Relaxed structures: Pnma Ca3SiO(100) on Fd-3m C(111)

1 cell of Ca3SiO(100) on 11 of C(111), with [001] along [2-31]; the film is strained by +1.5% and −4.7% in the plane and +0.9% along its normal. The learned potential PET-MAD placed the film on the substrate, for up to three pairs of terminations. DFT then relaxed up to 6 Å on each side of the interface, with the rest of the substrate held and the rest of the film rigid, and the same atoms of each slab alone.

The strained slab of Pnma Ca3SiO(100) alone (42 Ca, 14 O and 14 Si atoms), relaxed in r2SCAN+rVV10:
70
Lattice="-1.2582 6.5379 0 -8.8076 -2.1793 0 0 0 35.84" pbc="T T F"
Ca -6.672 -1.329 6.645
Ca -2.229 -0.232 6.647
Ca -9.597 2.229 7.686
O -7.513 3.24 7.822
Ca -5.232 3.5 7.784
O -3.067 4.337 7.824
Si -4.645 0.192 8.088
Si -0.256 1.332 8.106
Ca -7.086 1.325 9.421
Ca -2.808 2.359 9.409
Ca -7.836 4.491 9.713
Ca -3.218 5.617 9.716
Ca -4.587 0.122 11.232
Si -5.25 3.521 11.194
Ca -9.07 -0.593 11.262
O -6.828 -0.253 11.257
O -2.416 0.835 11.252
Si -9.612 2.433 11.275
Ca -6.984 1.465 12.85
Ca -2.887 2.471 12.864
Ca -7.921 4.651 12.938
Ca -3.206 5.822 12.951
Si -9.042 -0.8 14.591
Si -4.584 0.289 14.555
Ca -9.592 2.227 14.57
O -7.442 3.013 14.573
Ca -5.295 3.799 14.575
O -3.04 4.103 14.573
Ca -6.967 1.375 16.211
Ca -2.874 2.383 16.198
Ca -7.907 4.562 16.295
Ca -3.196 5.734 16.281
Ca -9.069 -0.56 17.912
O -6.815 -0.256 17.918
Ca -4.559 0.048 17.925
O -2.409 0.834 17.919
Si -9.617 2.468 17.936
Si -5.268 3.559 17.901
Ca -6.984 1.465 19.541
Ca -2.887 2.471 19.556
Ca -7.921 4.651 19.629
Ca -3.206 5.822 19.642
Si -4.584 0.289 21.246
Si -9.042 -0.8 21.282
Ca -9.592 2.227 21.261
O -7.442 3.013 21.264
Ca -5.295 3.799 21.267
O -3.04 4.103 21.264
Ca -6.967 1.375 22.903
Ca -2.874 2.383 22.89
Ca -7.907 4.562 22.986
Ca -3.196 5.734 22.972
Si -5.279 3.584 24.513
Ca -9.045 -0.611 24.613
O -6.799 -0.252 24.571
Ca -4.551 0.045 24.571
O -2.405 0.84 24.575
Si -9.632 2.509 24.617
Ca -7.017 1.557 26.102
Ca -2.896 2.588 26.103
Ca -7.813 4.721 26.433
Ca -3.257 5.871 26.442
Si -8.995 -0.675 27.735
Si -4.567 0.334 27.693
Ca -9.647 2.49 28.038
O -7.366 2.815 28.002
O -3.025 3.891 28.002
Ca -5.298 3.847 28.208
Ca -6.947 0.847 29.189
Ca -2.61 1.92 29.187

The strained slab of Pnma Ca3SiO(100) alone (42 Ca, 14 O and 14 Si atoms), relaxed in r2SCAN+rVV10:
70
Lattice="-1.2582 6.5379 0 -8.8076 -2.1793 0 0 0 35.84" pbc="T T F"
Ca -9.197 3.102 6.633
Ca -4.824 4.186 6.632
Ca -6.488 1.189 7.669
O -8.772 1.127 7.803
O -4.404 2.21 7.802
Ca -2.119 2.437 7.758
Si -7.219 4.66 8.099
Si -2.801 5.705 8.091
Ca -8.505 -0.838 9.445
Ca -3.988 0.302 9.455
Ca -8.923 2.415 9.678
Ca -4.725 3.469 9.675
Si -6.5 1.379 11.246
Si -2.139 2.469 11.212
Ca -2.743 5.625 11.223
O -9.375 4.136 11.253
Ca -7.224 4.9 11.27
O -4.978 5.227 11.257
Ca -3.866 0.335 12.938
Ca -8.899 2.515 12.865
Ca -4.802 3.521 12.85
Ca -8.581 -0.836 12.951
O -8.747 0.882 14.573
Ca -6.492 1.187 14.576
O -4.344 1.972 14.573
Ca -2.195 2.759 14.57
Si -7.203 4.697 14.555
Si -2.744 5.785 14.591
Ca -8.912 2.603 16.199
Ca -4.82 3.611 16.212
Ca -8.591 -0.748 16.281
Ca -3.88 0.424 16.296
Si -6.518 1.427 17.901
Si -2.169 2.518 17.936
O -9.377 4.152 17.919
Ca -7.228 4.938 17.926
O -4.972 5.241 17.919
Ca -2.717 5.545 17.912
Ca -4.802 3.521 19.541
Ca -8.581 -0.836 19.643
Ca -3.866 0.335 19.629
Ca -8.899 2.515 19.556
Si -7.203 4.697 21.246
O -8.747 0.882 21.264
Ca -6.492 1.187 21.267
O -4.344 1.972 21.265
Ca -2.195 2.759 21.262
Si -2.744 5.785 21.282
Ca -8.912 2.603 22.89
Ca -4.82 3.611 22.903
Ca -8.591 -0.748 22.973
Ca -3.88 0.424 22.987
Si -2.194 2.553 24.546
Si -6.545 1.479 24.596
O -9.381 4.17 24.574
Ca -7.205 4.881 24.625
O -4.966 5.259 24.57
Ca -2.711 5.54 24.563
Ca -8.613 -0.659 26.147
Ca -3.923 0.494 26.143
Ca -8.969 2.619 26.404
Ca -4.712 3.652 26.397
Si -7.157 4.798 27.74
Si -2.731 5.812 27.7
O -8.742 0.653 28.029
O -4.28 1.756 28.028
Ca -6.562 1.457 28.073
Ca -2.208 2.8 28.235
Ca -8.314 -1.324 29.202
Ca -3.858 -0.219 29.201

The strained slab of Pnma Ca3SiO(100) alone (42 Ca, 14 O and 14 Si atoms), relaxed in r2SCAN+rVV10:
70
Lattice="-1.2582 6.5379 0 -8.8076 -2.1793 0 0 0 35.84" pbc="T T F"
Ca -7.325 2.612 6.641
Ca -2.884 3.709 6.64
Ca -8.766 -2.027 7.679
O -7.746 4.581 7.818
Ca -5.581 5.418 7.781
O -3.3 5.679 7.816
Si -9.299 1.047 8.099
Si -4.91 2.188 8.084
Ca -6.747 0.021 9.405
Ca -2.467 1.055 9.417
Ca -7.595 3.301 9.71
Ca -2.975 4.428 9.708
O -7.138 1.547 11.248
Ca -4.967 2.261 11.227
Si -5.561 5.399 11.188
Ca -9.291 0.796 11.258
O -2.726 2.636 11.252
Si -10.008 4.307 11.271
Ca -2.567 0.918 12.845
Ca -6.664 -0.088 12.86
Ca -7.604 3.099 12.947
Ca -2.889 4.27 12.933
Ca -8.768 -2.023 14.566
Si -9.317 1.003 14.586
Si -4.968 2.094 14.55
O -7.77 4.818 14.568
Ca -5.515 5.122 14.571
O -3.368 5.908 14.569
Ca -6.677 0 16.194
Ca -2.585 1.008 16.207
Ca -7.614 3.187 16.277
Ca -2.903 4.359 16.291
Ca -9.29 0.763 17.907
O -7.142 1.549 17.914
Ca -4.993 2.335 17.921
O -2.737 2.639 17.914
Si -10 4.274 17.931
Si -5.541 5.362 17.896
Ca -2.567 0.918 19.537
Ca -6.664 -0.088 19.551
Ca -7.604 3.099 19.638
Ca -2.889 4.27 19.625
Si -4.968 2.094 21.241
Ca -8.768 -2.023 21.257
Si -9.317 1.003 21.278
O -7.77 4.818 21.26
Ca -5.515 5.122 21.262
O -3.368 5.908 21.26
Ca -6.677 0 22.886
Ca -2.585 1.008 22.898
Ca -7.614 3.187 22.968
Ca -2.903 4.359 22.982
Ca -9.301 0.777 24.552
O -7.153 1.566 24.565
Ca -4.991 2.308 24.608
O -2.742 2.632 24.56
Si -9.992 4.276 24.599
Si -5.532 5.379 24.559
Ca -6.716 -0.147 26.112
Ca -2.942 4.364 26.136
Ca -2.509 0.986 26.377
Ca -7.597 3.109 26.43
Si -9.344 0.936 27.66
Si -4.969 2.117 27.738
O -6.595 -1.404 28.027
Ca -5.567 5.223 28.04
O -3.299 5.554 28.045
Ca -8.769 -2.156 28.153
Ca -6.958 0.6 29.186
Ca -2.885 3.56 29.192
